Relaxed structures: P63/mmc Nb2AlC(0001) on Fm-3m MgO(100)

8 cells of Nb2AlC(0001) on 7 of MgO(100), with [11-20] along [011]; the film is strained by −3.5% and −4.4% in the plane and +2.8% along its normal. The learned potential PET-MAD placed the film on the substrate, for up to three pairs of terminations. DFT then relaxed up to 6 Å on each side of the interface, with the rest of the substrate held and the rest of the film rigid, and the same atoms of each slab alone.

The strained slab of P63/mmc Nb2AlC(0001) alone (16 Al, 16 C and 32 Nb atoms), relaxed in r2SCAN+rVV10:
64
Lattice="2.9591 0 0 0 20.7135 0 0 0 25.6" pbc="T T F"
Nb 0.444 2.582 6.805
Nb 1.924 5.171 6.805
Nb 0.444 7.76 6.805
Nb 1.924 10.35 6.805
Nb 0.444 12.939 6.805
Nb 1.924 15.528 6.805
Nb 0.444 18.117 6.805
Nb 1.924 20.706 6.805
C 0.444 0.852 8.057
C 1.924 3.441 8.057
C 0.444 6.03 8.057
C 1.924 8.619 8.057
C 0.444 11.209 8.057
C 1.924 13.798 8.057
C 0.444 16.387 8.057
C 1.924 18.976 8.057
Nb 1.924 1.713 9.355
Nb 0.444 4.302 9.355
Nb 1.924 6.891 9.355
Nb 0.444 9.481 9.355
Nb 1.924 12.07 9.355
Nb 0.444 14.659 9.355
Nb 1.924 17.248 9.355
Nb 0.444 19.837 9.355
Al 1.923 0.002 11.655
Al 0.444 2.591 11.655
Al 1.923 5.18 11.655
Al 0.444 7.769 11.655
Al 1.923 10.358 11.655
Al 0.444 12.947 11.655
Al 1.923 15.537 11.655
Al 0.444 18.126 11.655
Nb 1.923 1.725 13.94
Nb 0.444 4.314 13.94
Nb 1.923 6.903 13.94
Nb 0.444 9.492 13.94
Nb 1.923 12.081 13.94
Nb 0.444 14.671 13.94
Nb 1.923 17.26 13.94
Nb 0.444 19.849 13.94
C 0.442 0.858 15.239
C 1.921 3.447 15.239
C 0.442 6.036 15.239
C 1.921 8.625 15.239
C 0.442 11.214 15.239
C 1.921 13.803 15.239
C 0.442 16.393 15.239
C 1.921 18.982 15.239
Nb 0.443 2.579 16.521
Nb 1.922 5.169 16.521
Nb 0.443 7.758 16.521
Nb 1.922 10.347 16.521
Nb 0.443 12.936 16.521
Nb 1.922 15.525 16.521
Nb 0.443 18.114 16.521
Nb 1.922 20.704 16.521
Al 1.925 1.722 18.792
Al 0.446 4.311 18.792
Al 1.925 6.9 18.792
Al 0.446 9.489 18.792
Al 1.925 12.078 18.792
Al 0.446 14.667 18.792
Al 1.925 17.257 18.792
Al 0.446 19.846 18.792

The interface (16 Al, 16 C, 63 Mg, 32 Nb and 63 O atoms), relaxed in r2SCAN+rVV10:
190
Lattice="2.9591 0 0 0 20.7135 0 0 0 44.8" pbc="T T F"
Mg 2.956 0 6.648
O 1.477 1.479 6.632
Mg 2.956 2.959 6.648
O 1.477 4.438 6.632
Mg 2.956 5.918 6.648
O 1.477 7.397 6.632
Mg 2.956 8.877 6.648
O 1.477 10.356 6.632
Mg 2.956 11.836 6.648
O 1.477 13.316 6.632
Mg 2.956 14.795 6.648
O 1.477 16.275 6.632
Mg 2.956 17.754 6.648
O 1.477 19.234 6.632
Mg 1.477 1.479 8.736
Mg 1.477 4.439 8.736
Mg 1.477 7.397 8.736
Mg 1.477 10.357 8.736
Mg 1.477 13.316 8.736
Mg 1.477 16.275 8.736
Mg 1.477 19.234 8.736
O 2.956 0 8.755
O 2.956 2.958 8.755
O 2.956 5.918 8.755
O 2.956 8.877 8.755
O 2.956 11.836 8.755
O 2.956 14.795 8.755
O 2.956 17.754 8.755
Mg 2.957 0 10.831
O 1.478 1.479 10.848
Mg 2.957 2.959 10.831
O 1.478 4.438 10.848
Mg 2.957 5.918 10.831
O 1.478 7.397 10.848
Mg 2.957 8.877 10.831
O 1.478 10.356 10.848
Mg 2.957 11.836 10.831
O 1.478 13.315 10.848
Mg 2.957 14.795 10.831
O 1.478 16.274 10.848
Mg 2.957 17.754 10.831
O 1.478 19.233 10.848
O 0 0 12.931
Mg 1.48 1.48 12.931
O 0 2.959 12.931
Mg 1.48 4.439 12.931
O 0 5.918 12.931
Mg 1.48 7.398 12.931
O 0 8.877 12.931
Mg 1.48 10.357 12.931
O 0 11.836 12.931
Mg 1.48 13.316 12.931
O 0 14.795 12.931
Mg 1.48 16.275 12.931
O 0 17.754 12.931
Mg 1.48 19.234 12.931
Mg 0 0 15.023
O 1.48 1.48 15.023
Mg 0 2.959 15.023
O 1.48 4.439 15.023
Mg 0 5.918 15.023
O 1.48 7.398 15.023
Mg 0 8.877 15.023
O 1.48 10.357 15.023
Mg 0 11.836 15.023
O 1.48 13.316 15.023
Mg 0 14.795 15.023
O 1.48 16.275 15.023
Mg 0 17.754 15.023
O 1.48 19.234 15.023
O 0 0 17.116
Mg 1.48 1.48 17.116
O 0 2.959 17.116
Mg 1.48 4.439 17.116
O 0 5.918 17.116
Mg 1.48 7.398 17.116
O 0 8.877 17.116
Mg 1.48 10.357 17.116
O 0 11.836 17.116
Mg 1.48 13.316 17.116
O 0 14.795 17.116
Mg 1.48 16.275 17.116
O 0 17.754 17.116
Mg 1.48 19.234 17.116
Mg 0 0.004 19.206
O 1.48 1.492 19.19
Mg 0 2.957 19.215
O 1.48 4.476 19.22
Mg 0 5.917 19.214
O 1.48 7.416 19.219
Mg 0 8.879 19.221
Mg 0 11.84 19.223
O 1.48 13.304 19.222
Mg 0 14.8 19.216
O 1.48 16.239 19.221
Mg 0 17.759 19.214
O 1.48 19.227 19.19
O 1.48 10.358 19.252
O 0 0.008 21.263
Mg 1.48 1.485 21.298
O 0 2.982 21.27
Mg 1.48 4.436 21.323
Mg 1.48 7.403 21.286
Mg 1.48 13.317 21.293
Mg 1.48 16.285 21.329
O 0 17.736 21.263
Mg 1.48 19.24 21.288
O 0.001 5.999 21.376
O 0.001 8.843 21.383
Mg 1.48 10.361 21.353
O 0.001 11.878 21.375
O 0 14.725 21.391
O 1.48 4.455 23.332
O 1.48 10.37 23.347
O 1.48 16.287 23.349
O 1.48 19.229 23.325
Mg 0 0.003 23.39
O 1.48 1.496 23.355
Mg 0.001 2.95 23.409
Mg 0.001 17.79 23.39
Mg 0.001 5.828 23.529
Mg 0.001 8.957 23.543
Mg 0.001 11.764 23.534
Mg 0 14.902 23.549
O 1.481 7.431 23.923
O 1.481 13.245 23.917
Al 1.481 7.639 25.898
Al 1.481 13.2 25.899
Al 0.002 10.089 26.29
Al 1.482 2.537 26.389
Al 0.002 4.918 26.396
Al 0.002 15.572 26.377
Al 1.482 18.237 26.37
Al 0.002 20.66 26.467
Nb 0.002 12.06 28.363
Nb 0.002 6.845 28.46
Nb 1.482 9.425 28.548
Nb 1.482 14.631 28.572
Nb 0.002 17.224 28.615
Nb 0.002 1.665 28.661
Nb 1.482 4.244 28.658
Nb 1.482 19.8 28.69
C 1.482 11.181 29.729
C 1.482 6.015 29.83
C 0.002 8.57 29.814
C 0.002 13.737 29.807
C 0.002 3.406 29.943
C 1.482 16.336 29.887
C 1.482 0.816 29.958
C 0.002 18.931 29.952
Nb 1.482 7.739 31.122
Nb 0.002 10.332 31.08
Nb 1.482 12.876 31.093
Nb 1.482 2.551 31.224
Nb 0.002 5.169 31.166
Nb 0.002 15.457 31.166
Nb 1.482 18.046 31.213
Nb 0.002 20.658 31.236
Al 0.002 1.663 33.465
Al 1.482 4.253 33.465
Al 0.002 6.842 33.465
Al 1.482 9.431 33.465
Al 0.002 12.02 33.465
Al 1.482 14.609 33.465
Al 0.002 17.199 33.465
Al 1.482 19.788 33.465
Nb 1.483 2.532 35.74
Nb 0.003 5.121 35.74
Nb 1.483 7.711 35.74
Nb 0.003 10.3 35.74
Nb 1.483 12.889 35.74
Nb 0.003 15.478 35.74
Nb 1.483 18.067 35.74
Nb 0.003 20.657 35.74
C 1.482 0.808 37.113
C 0.003 3.397 37.113
C 1.482 5.986 37.113
C 0.003 8.575 37.113
C 1.482 11.165 37.113
C 0.003 13.754 37.113
C 1.482 16.343 37.113
C 0.003 18.932 37.113
Nb 0.003 1.676 38.312
Nb 1.482 4.265 38.312
Nb 0.003 6.854 38.312
Nb 1.482 9.444 38.312
Nb 0.003 12.033 38.312
Nb 1.482 14.622 38.312
Nb 0.003 17.211 38.312
Nb 1.482 19.8 38.312

The strained slab of P63/mmc Nb2AlC(0001) alone (16 Al, 16 C and 32 Nb atoms), relaxed in r2SCAN+rVV10:
64
Lattice="2.9591 0 0 0 20.7135 0 0 0 25.6" pbc="T T F"
Al 0.004 0.004 6.786
Al 1.484 2.594 6.786
Al 0.004 5.183 6.786
Al 1.485 7.772 6.786
Al 0.004 10.361 6.786
Al 1.483 12.951 6.786
Al 0.005 15.539 6.786
Al 1.484 18.128 6.786
Nb 0.005 1.713 9.064
Nb 1.485 4.303 9.064
Nb 0.005 6.892 9.064
Nb 1.485 9.481 9.064
Nb 0.005 12.07 9.063
Nb 1.485 14.659 9.064
Nb 0.005 17.249 9.064
Nb 1.485 19.838 9.064
C 1.485 0.854 10.36
C 0.005 3.443 10.36
C 1.485 6.032 10.36
C 0.005 8.621 10.36
C 1.485 11.21 10.36
C 0.005 13.8 10.36
C 1.485 16.389 10.36
C 0.005 18.978 10.36
Nb 1.485 2.584 11.655
Nb 0.005 5.173 11.655
Nb 1.485 7.762 11.655
Nb 0.005 10.351 11.655
Nb 1.485 12.94 11.655
Nb 0.005 15.53 11.655
Nb 1.485 18.119 11.655
Nb 0.005 20.708 11.655
Al 0.005 1.708 13.944
Al 1.485 4.297 13.944
Al 0.005 6.886 13.944
Al 1.485 9.476 13.944
Al 0.005 12.065 13.944
Al 1.485 14.654 13.944
Al 0.005 17.243 13.944
Al 1.485 19.832 13.944
Nb 1.486 2.577 16.219
Nb 0.006 5.166 16.219
Nb 1.486 7.755 16.219
Nb 0.006 10.344 16.219
Nb 1.486 12.934 16.219
Nb 0.006 15.523 16.219
Nb 1.486 18.112 16.219
Nb 0.006 20.701 16.219
C 1.486 0.852 17.593
C 0.006 3.441 17.593
C 1.486 6.031 17.593
C 0.006 8.62 17.593
C 1.486 11.209 17.593
C 0.006 13.798 17.593
C 1.486 16.387 17.593
C 0.006 18.977 17.593
Nb 0.006 1.721 18.791
Nb 1.486 4.31 18.791
Nb 0.006 6.899 18.791
Nb 1.486 9.488 18.791
Nb 0.006 12.077 18.791
Nb 1.486 14.667 18.791
Nb 0.006 17.256 18.791
Nb 1.486 19.845 18.791
